Relaxed structures from a DFT study of an O vacancy near the interface of amorphous SiO2 on amorphous InGaZnO4

They can include metastable forms and reference structures, such as a clean host or a free molecule. Learned potentials proposed many of the starting structures, and made any amorphous part.

A reaction's end (Ga20HIn20O149Si35Zn20, charge +1), relaxed in r2SCAN:
245
Lattice="11 0 0 0 11 0 0 0 26.3236" pbc="T T T"
O 4.731 10.255 0.009
O 6.864 4.509 0.051
Si 9.265 10.024 0.101
O 7.573 9.928 0.166
O 9.716 0.514 0.328
O 6.677 1.855 0.386
O 4.594 3.728 0.509
O 1.502 7.458 0.512
Zn 8.804 2.107 0.591
Zn 0.404 5.767 0.602
Ga 6.24 0.121 0.723
O 2.136 2.482 0.728
O 2.09 10.413 0.81
In 5.35 5.772 0.903
O 9.5 6.043 0.961
O 6.575 7.453 1.14
O 9.944 9.037 1.219
In 8.562 7.556 1.907
Ga 0.889 8.691 1.918
Zn 2.967 3.862 1.979
In 1.888 0.98 2.205
O 9.031 3.203 2.154
O 1.033 4.715 2.192
O 6.029 10.758 2.487
O 4.282 5.375 2.667
Zn 4.607 9.349 2.73
O 2.693 8.432 2.834
Ga 10.667 3.587 2.861
O 10.939 7.445 3.087
O 0.719 10.224 3.139
O 5.985 2.833 3.154
O 0.425 1.99 3.315
O 3.496 10.909 3.334
O 3.117 2.52 3.44
Zn 7.843 2.479 3.462
Zn 3.648 6.966 3.745
O 8.131 8.534 3.685
Ga 5.55 4.505 3.78
O 7.011 5.626 3.907
Zn 0.784 5.884 3.915
Zn 7.389 10.284 3.869
In 5.018 1.196 4.005
O 8.54 0.824 4.232
Ga 2.23 9.821 4.157
O 5.116 8.192 4.274
O 10.342 4.504 4.499
In 10.626 0.599 4.662
In 9.944 8.165 4.783
O 2.404 6.118 4.937
Zn 6.817 7.394 4.892
Ga 2.543 2.203 5.176
O 6.145 10.879 5.279
O 1.734 0.554 5.398
O 4.761 4.582 5.445
In 8.391 4.937 5.382
O 7.278 3.151 5.571
O 2.649 9.003 5.715
O 10.569 9.824 5.759
O 4.246 1.886 5.911
O 8.586 6.952 5.863
Zn 5.013 9.306 5.974
O 0.186 6.995 6.103
O 10.098 1.852 6.317
O 1.856 3.552 6.284
Zn 10.857 3.646 6.335
Ga 3.152 4.976 6.288
In 7.914 1.24 6.357
Ga 1.888 7.521 6.517
Ga 5.636 3.515 6.73
O 6.213 7.945 6.944
O 9.444 4.773 7.297
In 1.989 10.487 7.256
O 3.016 6.387 7.446
Ga 10.001 6.625 7.508
O 8.176 10.507 7.47
O 6.128 1.836 7.61
Zn 10.042 9.816 7.63
O 4.244 10.149 7.579
Ga 4.498 0.972 7.651
O 6.593 4.918 7.655
O 3.998 3.899 7.895
Ga 7.517 8.836 7.881
O 2.738 1.261 8.206
O 1.57 8.619 8.183
Zn 10.349 1.655 8.349
O 9.21 8.121 8.292
Ga 2.381 3.032 8.439
Zn 5.678 6.61 8.361
O 8.482 2.234 8.46
O 0.305 10.988 8.477
Ga 7.971 4.046 8.596
O 0.548 3.246 8.758
O 0.364 6.162 8.784
Ga 6.811 1.494 9.405
In 2.294 6.966 9.4
O 4.363 7.637 9.485
O 6.847 9.119 9.593
O 5.031 0.73 9.696
Ga 10.788 4.681 9.668
In 4.762 9.624 9.73
Zn 4.825 4.108 9.816
O 6.616 3.326 9.925
O 8.953 4.887 9.948
Zn 0.93 9.657 9.983
O 3.117 3.048 10.242
O 6.327 6.152 10.42
O 3.509 5.568 10.583
O 2.849 10.134 10.749
O 7.676 0.742 10.851
In 8.371 9.699 10.855
O 10.339 10.338 10.91
In 3.159 1.141 10.973
O 1.405 8.016 11.095
Ga 7.959 5.877 11.22
O 0.55 4.993 11.335
Ga 4.809 6.757 11.292
O 9.792 2.515 11.459
Zn 2.378 4.287 11.529
O 9.02 7.313 11.673
In 7.761 2.713 11.781
Ga 10.611 0.902 11.87
O 1.3 1.62 12.001
O 4.794 8.528 12.018
O 5.752 2.545 12.373
In 0.152 6.94 12.354
Zn 10.61 3.844 12.616
O 7.644 4.679 12.596
In 2.724 8.956 12.711
O 7.608 9.536 12.79
O 3.64 1.129 13.06
O 4.606 5.756 13.071
O 2.21 6.891 13.402
O 9.959 0.09 13.481
Si 5.141 1.566 13.546
O 2.492 4.193 13.467
Zn 8.548 7.971 13.514
Ga 5.81 9.229 13.484
O 5.977 0.173 13.679
Zn 7.947 0.276 13.7
O 10.259 5.513 13.659
O 10.431 8.416 13.772
O 1.403 10.172 13.777
In 5.984 4.252 13.889
Si 3.154 5.654 13.878
In 1.95 2.059 14.006
O 8.255 2.178 14.065
O 10.902 2.738 14.179
Si 10.876 9.917 14.205
O 6.729 7.789 14.379
O 4.155 9.209 14.482
O 5.101 2.569 14.79
Si 9.516 2.594 15.009
Si 9.802 5.505 15.194
O 6.404 5.34 15.533
O 3.47 5.671 15.475
O 8.712 6.675 15.478
Si 7.057 6.773 15.616
O 9.215 4.07 15.677
O 10.46 10.107 15.791
O 2.043 2.01 16.009
Si 4.126 9.69 16.041
O 0.117 5.751 16.121
O 9.768 1.632 16.288
O 5.451 10.587 16.277
O 2.799 10.513 16.41
O 7.966 10.8 16.515
Si 9.559 0.084 16.711
Si 3.709 5.143 16.982
O 6.702 7.468 17.032
Si 2.509 0.956 17.104
O 4.449 3.741 17.052
O 4.245 8.468 17.082
Si 6.561 0.198 17.256
O 6.366 1.802 17.412
O 2.198 4.996 17.636
Si 0.743 5.626 17.562
H 10.106 4.025 17.791
O 3.838 1.381 17.937
Si 4.986 2.509 17.919
O 4.549 6.127 17.948
Si 5.312 7.542 17.863
O 1.39 0.765 18.262
O 0.598 7.021 18.328
O 9.921 10.931 18.278
O 10.69 4.495 18.426
O 6.486 10.561 18.743
Si 0.07 0.676 19.14
O 5.748 8.108 19.325
O 5.256 3.042 19.431
O 10.534 2.168 19.532
O 2.641 8.203 19.61
Si 1.255 7.395 19.755
Si 5.897 9.627 19.914
Si 10.674 3.667 20.049
O 4.385 10.008 20.388
O 2.887 3.628 20.494
O 1.576 5.994 20.478
O 0.311 10.934 20.536
O 0.225 8.294 20.603
Si 4.512 3.715 20.677
O 9.292 4.164 20.745
O 4.879 5.293 20.801
Si 3.371 8.872 20.912
Si 1.639 4.49 21.055
O 6.783 9.767 21.246
Si 0.633 9.64 21.433
O 4.063 7.683 21.769
O 2.21 9.57 21.793
O 4.92 2.95 22.035
Si 4.893 6.327 22.044
Si 8.835 3.937 22.306
O 6.434 6.713 22.323
O 7.522 3.022 22.415
O 1.764 4.665 22.656
O 8.794 7.974 22.83
O 10.811 9.692 22.793
Si 6.769 10.329 22.786
O 6.104 0.804 22.891
Si 6.112 2.407 22.976
O 10.167 3.334 22.998
O 8.553 5.357 23.072
O 8.345 10.557 23.141
Si 7.76 6.801 23.212
O 4.237 5.517 23.308
Si 9.388 9.369 23.448
O 6.084 9.277 23.781
Si 2.785 5.023 23.872
O 5.825 2.916 24.486
Si 10.528 3.363 24.603
O 2.872 3.658 24.749
O 2.246 6.326 24.686
O 0.681 2.265 24.849
O 7.444 6.843 24.806
O 9.625 9.261 25.031
O 2.964 0.892 25.115
O 2.779 9.055 25.06
O 10.869 4.849 25.194
O 9.062 3.118 25.289
Si 2.201 2.323 25.437
In 8.659 5.228 25.633
In 6.113 8.429 25.628
Si 2.684 7.54 25.683
Si 3.119 10.44 25.883
Si 5.927 3.189 26.083
O 4.241 7.222 26.134

A reaction's end (Ga20HIn20O149Si35Zn20, charge +1), relaxed in HSE06:
245
Lattice="11 0 0 0 11 0 0 0 26.3236" pbc="T T T"
O 6.879 4.54 0.023
Si 9.29 10.051 0.073
O 7.602 9.959 0.16
O 9.743 0.538 0.282
O 6.704 1.888 0.393
Zn 8.84 2.134 0.547
O 4.628 3.765 0.517
O 1.528 7.506 0.538
Zn 0.422 5.804 0.602
Ga 6.263 0.151 0.716
O 2.152 2.503 0.718
O 2.183 10.477 0.818
In 5.386 5.795 0.928
O 9.52 6.071 0.96
O 6.649 7.442 1.1
O 9.969 9.065 1.188
In 8.608 7.598 1.89
Zn 2.97 3.88 1.992
Ga 0.9 8.7 1.956
O 9.049 3.204 2.133
In 1.911 1.005 2.209
O 1.03 4.73 2.189
O 6.023 10.767 2.469
O 4.301 5.392 2.671
Zn 4.593 9.38 2.769
Ga 10.673 3.594 2.855
O 2.687 8.457 2.863
O 10.926 7.465 3.095
O 0.735 10.251 3.116
O 5.977 2.831 3.179
O 0.419 1.99 3.293
O 3.104 2.526 3.438
Zn 7.844 2.49 3.43
O 3.498 10.931 3.373
O 8.14 8.55 3.659
Ga 5.538 4.499 3.803
Zn 3.638 6.979 3.762
O 7 5.604 3.915
Zn 0.769 5.893 3.925
Zn 7.394 10.303 3.854
In 5.024 1.2 4.023
O 8.535 0.848 4.226
Ga 2.213 9.856 4.179
O 5.116 8.196 4.279
O 10.33 4.506 4.487
In 10.617 0.62 4.65
In 9.923 8.164 4.789
O 2.393 6.125 4.943
Zn 6.819 7.388 4.861
Ga 2.54 2.199 5.177
O 6.146 10.882 5.264
O 1.716 0.556 5.396
In 8.392 4.94 5.379
O 4.742 4.576 5.46
O 7.272 3.17 5.589
O 2.615 9.012 5.725
O 10.546 9.838 5.71
O 8.569 6.949 5.828
O 4.237 1.877 5.902
Zn 5.038 9.31 5.985
O 0.171 7.013 6.107
O 10.088 1.861 6.304
O 1.846 3.557 6.253
Zn 10.854 3.653 6.335
Ga 3.13 4.973 6.296
In 7.914 1.265 6.354
Ga 1.873 7.527 6.53
Ga 5.632 3.532 6.746
O 6.221 7.956 6.962
O 9.437 4.79 7.285
In 1.985 10.488 7.261
O 8.174 10.519 7.43
O 2.977 6.378 7.454
Ga 10.006 6.626 7.519
Ga 4.486 0.979 7.643
O 6.111 1.844 7.605
Zn 10.036 9.83 7.588
O 4.237 10.157 7.572
O 6.577 4.916 7.682
O 3.973 3.888 7.9
Ga 7.521 8.862 7.878
O 2.727 1.263 8.172
O 1.575 8.624 8.194
Zn 10.343 1.658 8.34
O 9.208 8.132 8.253
O 8.467 2.237 8.444
Zn 5.706 6.636 8.395
Ga 2.376 3.017 8.466
O 0.298 10.984 8.454
Ga 7.96 4.04 8.599
O 0.546 3.256 8.744
O 0.357 6.167 8.794
Ga 6.784 1.505 9.4
In 2.293 6.972 9.407
O 4.354 7.646 9.502
O 6.843 9.151 9.582
O 5.013 0.727 9.684
Ga 10.784 4.682 9.669
In 4.744 9.63 9.707
Zn 4.809 4.089 9.818
O 6.608 3.323 9.93
O 8.95 4.879 9.936
Zn 0.917 9.648 9.992
O 3.106 3.018 10.256
O 6.328 6.172 10.431
O 3.51 5.562 10.572
O 7.658 0.751 10.828
O 2.858 10.131 10.759
In 8.345 9.733 10.86
O 10.31 10.354 10.879
In 3.169 1.126 11.021
O 1.397 8 11.103
Ga 7.956 5.852 11.219
O 0.542 4.974 11.333
Ga 4.802 6.745 11.305
O 9.786 2.498 11.464
Zn 2.376 4.292 11.527
O 9.023 7.266 11.683
In 7.757 2.683 11.791
Ga 10.608 0.892 11.881
O 1.304 1.582 12.019
O 4.766 8.493 12.061
O 5.753 2.517 12.372
In 0.144 6.915 12.359
Zn 10.582 3.838 12.627
O 7.63 4.646 12.579
In 2.714 8.917 12.723
O 7.584 9.505 12.771
O 3.642 1.155 13.091
O 4.604 5.72 13.069
O 2.219 6.864 13.389
O 9.962 0.043 13.461
O 2.493 4.178 13.463
Zn 8.537 7.942 13.505
Ga 5.786 9.206 13.51
Si 5.156 1.555 13.559
O 5.96 0.143 13.68
Zn 7.938 0.221 13.705
O 10.269 5.499 13.668
O 10.422 8.385 13.75
O 1.401 10.114 13.786
In 6 4.242 13.895
Si 3.157 5.633 13.882
In 1.939 2.08 14.005
O 8.259 2.107 14.019
O 10.89 2.701 14.172
Si 10.871 9.874 14.191
O 6.736 7.809 14.418
O 4.135 9.207 14.518
O 5.167 2.558 14.798
Si 9.493 2.556 14.984
Si 9.785 5.452 15.2
O 6.379 5.354 15.518
O 3.463 5.657 15.474
O 8.708 6.644 15.468
O 9.116 4.03 15.563
Si 7.064 6.763 15.629
O 10.42 10.054 15.765
O 2.096 1.99 15.988
O 0.081 5.655 16.141
Si 4.11 9.685 16.073
O 9.74 1.579 16.25
O 5.416 10.611 16.294
O 2.785 10.493 16.489
O 7.936 10.774 16.524
Si 9.534 0.04 16.68
Si 3.68 5.137 16.985
Si 2.51 0.967 17.119
O 4.442 3.742 17.056
O 6.716 7.434 17.058
O 4.271 8.467 17.109
Si 6.54 0.191 17.267
O 6.356 1.792 17.443
O 2.185 4.988 17.636
Si 0.687 5.552 17.599
Si 4.98 2.517 17.922
O 4.536 6.116 17.948
Si 5.322 7.515 17.871
O 3.822 1.401 17.976
O 9.931 10.855 18.236
O 1.353 0.857 18.253
O 0.619 7.031 18.254
O 10.752 4.569 18.542
O 6.467 10.54 18.747
Si 0.027 0.662 19.093
O 5.759 8.076 19.338
O 5.27 3.07 19.43
O 10.357 2.107 19.477
O 2.64 8.092 19.645
Si 10.338 3.648 19.743
Si 1.194 7.392 19.7
Si 5.885 9.599 19.909
O 4.364 9.955 20.37
O 2.93 3.705 20.511
O 1.362 5.965 20.472
O 0.198 8.34 20.53
O 0.316 10.969 20.504
Si 4.569 3.738 20.689
O 9.182 4.161 20.71
H 0.56 3.674 20.855
O 4.919 5.311 20.851
Si 3.357 8.826 20.91
Si 1.783 4.606 21.142
O 6.76 9.772 21.243
Si 0.625 9.663 21.384
O 4.047 7.666 21.81
O 2.194 9.557 21.754
O 4.949 2.954 22.038
Si 4.941 6.357 22.082
Si 8.826 3.946 22.302
O 6.47 6.779 22.311
O 7.543 3.004 22.454
O 1.876 4.79 22.708
O 8.838 7.993 22.804
O 10.82 9.723 22.752
Si 6.778 10.33 22.777
O 6.104 0.8 22.9
Si 6.125 2.397 22.996
O 10.195 3.402 22.963
O 8.553 5.378 23.019
O 8.356 10.571 23.1
Si 7.801 6.831 23.191
O 4.337 5.553 23.375
Si 9.407 9.397 23.417
O 6.128 9.275 23.785
Si 2.891 5.076 23.952
O 5.828 2.908 24.498
Si 10.555 3.436 24.571
O 0.714 2.345 24.817
O 2.924 3.684 24.765
O 2.33 6.356 24.763
O 7.5 6.864 24.782
O 9.639 9.295 24.998
O 2.973 0.929 25.084
O 2.811 9.091 25.078
O 10.881 4.919 25.163
O 9.098 3.179 25.262
Si 2.221 2.354 25.433
In 8.677 5.269 25.642
In 6.163 8.45 25.631
Si 2.731 7.598 25.74
Si 3.167 10.492 25.87
Si 5.949 3.215 26.087
O 4.281 7.286 26.203
O 4.783 10.315 26.268

A reaction's end (Ga20HIn20O149Si35Zn20, charge +1), relaxed in HSE06:
245
Lattice="11 0 0 0 11 0 0 0 26.3236" pbc="T T T"
O 6.861 4.508 0.027
O 7.577 9.909 0.144
Si 9.268 10.006 0.067
O 9.711 0.496 0.268
O 6.682 1.845 0.382
O 4.61 3.721 0.501
O 1.505 7.46 0.502
Zn 8.823 2.094 0.566
Zn 0.378 5.779 0.617
Ga 6.247 0.107 0.707
O 2.154 2.469 0.731
O 2.152 10.434 0.808
In 5.338 5.758 0.889
O 9.47 6.064 0.939
O 6.565 7.432 1.097
O 9.939 9.031 1.196
In 8.534 7.583 1.861
Ga 0.899 8.668 1.936
Zn 2.949 3.852 2.001
O 9.033 3.177 2.141
In 1.899 0.967 2.209
O 1.01 4.701 2.19
O 6.017 10.739 2.463
O 4.286 5.361 2.658
O 2.692 8.425 2.844
Zn 4.598 9.346 2.766
Ga 10.659 3.563 2.86
O 10.946 7.433 3.083
O 0.731 10.215 3.112
O 5.965 2.808 3.179
O 0.403 1.956 3.284
O 3.088 2.5 3.446
Zn 7.83 2.471 3.445
O 3.491 10.902 3.36
O 8.126 8.53 3.644
Ga 5.533 4.483 3.792
Zn 3.637 6.951 3.755
O 6.994 5.589 3.91
Zn 0.77 5.865 3.926
Zn 7.387 10.286 3.858
In 5.008 1.178 4.021
O 8.527 0.83 4.236
Ga 2.212 9.817 4.165
O 5.109 8.17 4.285
O 10.328 4.481 4.491
In 10.611 0.6 4.655
In 9.924 8.142 4.756
O 2.394 6.104 4.944
Zn 6.815 7.374 4.863
Ga 2.532 2.182 5.186
O 6.132 10.862 5.261
O 1.708 0.539 5.397
In 8.391 4.931 5.371
O 4.74 4.56 5.453
O 7.274 3.161 5.587
O 2.622 8.997 5.72
O 10.529 9.813 5.697
O 8.569 6.941 5.814
O 4.228 1.859 5.902
Zn 5.027 9.297 5.989
O 0.17 7.003 6.097
O 10.087 1.847 6.309
O 1.844 3.543 6.266
Zn 10.849 3.64 6.343
Ga 3.133 4.963 6.3
In 7.915 1.26 6.359
Ga 1.871 7.516 6.527
Ga 5.638 3.531 6.745
O 6.222 7.957 6.97
O 9.432 4.787 7.282
In 1.99 10.48 7.259
O 8.179 10.52 7.439
O 2.981 6.373 7.455
Ga 10.005 6.622 7.509
Ga 4.482 0.979 7.645
O 6.11 1.843 7.603
Zn 10.04 9.813 7.575
O 4.234 10.156 7.579
O 6.576 4.92 7.677
O 3.974 3.881 7.896
Ga 7.52 8.865 7.884
O 2.722 1.259 8.178
O 9.204 8.123 8.25
O 1.571 8.62 8.184
Zn 10.338 1.649 8.347
Zn 5.705 6.641 8.399
O 8.465 2.244 8.451
Ga 2.368 3.015 8.459
O 0.294 10.972 8.45
Ga 7.962 4.052 8.596
O 0.537 3.253 8.75
O 0.361 6.164 8.784
Ga 6.781 1.52 9.401
In 2.289 6.98 9.406
O 4.35 7.661 9.508
O 6.846 9.169 9.589
O 5.011 0.74 9.69
Ga 10.784 4.688 9.672
In 4.746 9.643 9.717
Zn 4.8 4.096 9.814
O 6.603 3.339 9.927
O 8.949 4.898 9.933
Zn 0.91 9.667 9.995
O 3.095 3.033 10.253
O 6.335 6.2 10.427
O 3.515 5.574 10.574
O 7.655 0.776 10.838
O 2.857 10.15 10.769
In 8.348 9.761 10.862
O 10.311 10.387 10.892
In 3.169 1.146 11.027
O 1.393 8.023 11.097
Ga 7.964 5.885 11.214
O 0.54 5.002 11.335
Ga 4.806 6.765 11.304
O 9.79 2.529 11.469
Zn 2.371 4.309 11.527
O 9.029 7.298 11.692
In 7.758 2.715 11.783
Ga 10.611 0.924 11.894
O 1.308 1.606 12.028
O 4.774 8.519 12.062
O 5.756 2.558 12.379
In 0.146 6.952 12.368
Zn 10.57 3.885 12.632
O 7.645 4.677 12.574
In 2.719 8.95 12.72
O 7.592 9.536 12.775
O 3.646 1.194 13.098
O 4.613 5.749 13.068
O 2.23 6.898 13.381
O 9.973 0.079 13.481
O 2.501 4.209 13.465
Zn 8.547 7.977 13.519
Ga 5.795 9.24 13.509
Si 5.162 1.59 13.563
O 5.968 0.179 13.679
Zn 7.948 0.257 13.698
O 10.288 5.546 13.687
O 10.429 8.426 13.771
O 1.415 10.146 13.799
In 6.017 4.273 13.894
Si 3.165 5.665 13.876
In 1.938 2.116 14.011
O 8.26 2.144 14.01
O 10.892 2.744 14.169
Si 10.885 9.914 14.214
O 6.743 7.857 14.437
O 4.142 9.262 14.516
O 5.177 2.587 14.807
Si 9.491 2.603 14.977
Si 9.799 5.495 15.22
O 9.107 4.076 15.546
O 6.386 5.394 15.511
O 3.463 5.699 15.47
O 8.717 6.688 15.479
Si 7.073 6.8 15.639
O 10.462 10.113 15.795
O 2.08 2.019 16.002
Si 4.128 9.727 16.072
O 9.739 1.634 16.242
O 0.086 5.682 16.173
O 5.443 10.641 16.306
O 2.819 10.548 16.518
O 7.974 10.79 16.552
Si 9.567 0.104 16.701
O 4.515 3.807 17.033
Si 3.683 5.168 16.974
Si 2.518 1.014 17.138
O 6.712 7.451 17.075
O 4.276 8.497 17.09
Si 6.576 0.207 17.275
O 6.39 1.815 17.427
O 2.2 4.919 17.617
Si 0.699 5.521 17.63
Si 5.032 2.567 17.876
Si 5.31 7.548 17.873
O 3.82 1.511 17.999
O 4.503 6.16 17.958
O 1.421 0.914 18.334
O 0.734 7.006 18.283
O 9.963 10.985 18.26
O 10.764 4.569 18.565
O 6.479 10.58 18.762
Si 0.071 0.724 19.165
O 5.739 8.118 19.338
O 5.3 3.104 19.407
O 2.705 8.218 19.629
O 10.547 2.172 19.663
Si 1.336 7.375 19.714
H 2.674 2.825 19.814
Si 10.6 3.743 19.942
Si 5.91 9.63 19.923
O 4.415 10.026 20.44
O 2.898 3.525 20.451
O 1.711 5.993 20.484
O 0.329 10.884 20.502
O 0.29 8.238 20.588
Si 4.628 3.727 20.689
O 9.262 4.19 20.755
O 4.755 5.309 20.838
Si 3.394 8.889 20.94
Si 1.523 4.521 21.071
O 6.821 9.761 21.236
Si 0.648 9.602 21.405
O 4.077 7.708 21.823
O 2.219 9.581 21.8
O 4.97 2.942 22.026
Si 4.885 6.35 22.085
Si 8.857 3.934 22.306
O 6.448 6.666 22.28
O 7.554 3 22.437
O 1.893 4.607 22.623
O 8.789 7.955 22.805
O 10.812 9.648 22.756
Si 6.794 10.309 22.774
O 6.124 0.786 22.88
Si 6.157 2.38 22.994
O 10.199 3.36 23
O 8.551 5.342 23.087
O 8.363 10.54 23.136
Si 7.761 6.784 23.193
O 4.283 5.53 23.36
Si 9.397 9.342 23.425
O 6.104 9.255 23.756
Si 2.824 5.028 23.894
O 5.83 2.888 24.486
Si 10.54 3.385 24.605
O 2.246 6.34 24.657
O 2.881 3.67 24.771
O 7.429 6.836 24.778
O 0.693 2.291 24.857
O 9.631 9.23 25.006
O 2.965 0.901 25.091
O 2.779 9.06 25.053
O 10.868 4.869 25.192
O 9.076 3.137 25.284
Si 2.209 2.325 25.445
In 8.651 5.234 25.618
In 6.104 8.421 25.605
Si 2.68 7.547 25.673
Si 3.139 10.451 25.861
Si 5.938 3.179 26.083
O 4.231 7.211 26.118
O 4.758 10.264 26.262
